Relaxed point defects in ScRe3N6 (P6322)

Each is one defect in a periodic cell, named by the atoms that it adds and removes. Nearby atoms may have rearranged, and its site needn't be the most stable one. Unless it was free, the lattice is the bulk crystal's, which may come from another functional.

One N vacancy (N83Re42Sc14, net moment 1 μB), relaxed in r2SCAN:
139
Lattice="-2.4271 4.2038 11.0588 2.4271 12.6114 0 -14.5624 -16.8152 0" pbc="T T T"
Re -12.968 -13.979 0.023
Re -8.088 -8.399 0.007
Re -10.51 -7.002 0.004
Re -8.081 -5.589 0.013
Re -10.521 -4.191 0.013
Re -5.67 -4.195 0.015
Re -8.096 -2.794 0.016
Re -3.232 -2.802 0.009
Re -5.66 -1.387 0.011
Re -3.24 0.008 0.008
Re -5.655 1.401 0.006
Re -0.798 1.412 0.003
Re -3.227 2.815 0.009
Re -0.801 4.187 0.007
Re -3.219 5.601 0.015
Re -0.797 7.013 0.003
Re 1.625 11.227 0.009
N -11.346 -11.194 1.229
N -11.335 -8.414 1.248
N 0.84 6.976 1.226
N -8.899 -6.985 1.26
N -11.309 -5.601 1.261
N -6.45 -5.604 1.266
N -8.91 -4.205 1.268
N -6.48 -2.775 1.266
N -11.332 -2.746 1.265
N -8.92 -1.369 1.261
N -4.028 -1.398 1.262
N -6.49 -0.002 1.258
N -1.625 0.001 1.262
N -4.044 1.422 1.261
N -6.453 2.805 1.257
N -1.58 2.811 1.263
N -4.051 4.198 1.264
N -1.58 5.604 1.259
N -1.625 8.4 1.262
N 0.809 9.83 1.259
Sc -12.133 -9.812 2.746
Sc -14.651 -14.143 2.831
Sc -9.705 -5.607 2.768
Sc -7.286 -1.392 2.762
Sc -4.859 2.803 2.767
Sc -2.418 7.004 2.762
Sc -0.002 11.206 2.767
N -12.944 -11.202 4.27
N -12.933 -8.423 4.274
N -10.515 -6.992 4.276
N -12.962 -5.613 4.286
N -8.106 -5.612 4.277
N -10.51 -4.217 4.283
N -12.957 -2.813 4.296
N -8.091 -2.789 4.274
N -10.546 -1.412 4.272
N -5.682 -1.408 4.276
N -8.082 -0.012 4.276
N -3.226 -0.015 4.287
N -5.66 1.414 4.281
N -8.106 2.793 4.274
N -3.252 2.792 4.284
N -5.652 4.19 4.279
N -0.797 4.181 4.274
N -3.232 5.616 4.275
N -0.823 6.997 4.275
N -3.224 8.392 4.273
N -0.807 9.822 4.278
Re -13.757 -9.807 5.526
Re -11.32 -8.412 5.527
Re -13.758 -7.019 5.533
Re -11.33 -5.603 5.535
Re -13.753 -4.216 5.547
Re -8.893 -4.206 5.531
Re -11.331 -2.815 5.54
Re -6.478 -2.812 5.526
Re -8.908 -1.398 5.527
Re -11.323 -0.006 5.531
Re -6.468 -0.004 5.532
Re -8.905 1.392 5.528
Re -4.052 1.391 5.538
Re -6.478 2.806 5.532
Re -1.627 2.805 5.541
Re -4.039 4.201 5.532
Re -6.475 5.596 5.529
Re -1.621 5.594 5.527
Re -4.048 7.01 5.528
Re -1.612 8.404 5.529
Re -1.626 11.211 5.534
N -15.36 -12.601 6.787
N -12.93 -8.403 6.782
N -10.527 -7.007 6.781
N -12.941 -5.631 6.791
N -10.502 -4.196 6.791
N -12.963 -2.803 6.795
N -8.107 -2.799 6.781
N -10.515 -1.42 6.786
N -5.666 -1.424 6.782
N -8.083 0.008 6.783
N -10.534 1.402 6.781
N -5.684 1.403 6.788
N -8.09 2.783 6.783
N -3.238 2.787 6.791
N -5.652 4.214 6.785
N -3.251 5.608 6.783
N -5.659 6.989 6.783
N -0.806 6.987 6.78
N -3.227 8.415 6.779
N -0.828 9.807 6.784
N -0.804 12.617 6.795
Sc -14.555 -11.193 8.303
Sc -12.114 -7.01 8.298
Sc -9.697 -2.797 8.306
Sc -7.287 1.401 8.304
Sc -4.853 5.607 8.299
Sc -2.429 9.795 8.316
Sc -0.005 14.016 8.307
N -16.156 -11.18 9.814
N -13.707 -6.993 9.773
N -11.313 -5.611 9.807
N -13.757 -4.178 9.804
N -11.302 -2.786 9.814
N -13.754 -1.403 9.814
N -8.896 -1.412 9.82
N -11.338 0.024 9.82
N -6.489 0.019 9.82
N -8.889 1.414 9.821
N -11.34 2.801 9.814
N -6.476 2.792 9.815
N -8.904 4.217 9.815
N -4.052 4.225 9.815
N -6.451 5.615 9.813
N -4.04 7.005 9.803
N -6.472 8.427 9.816
N -1.626 8.422 9.801
N -4.022 9.823 9.814
N -1.642 11.229 9.776
N -1.604 14.034 9.812
Re -15.339 -6.98 10.983
Re -12.929 -5.588 11.051
Re -10.531 4.215 11.055
Re -0.814 12.622 11.054
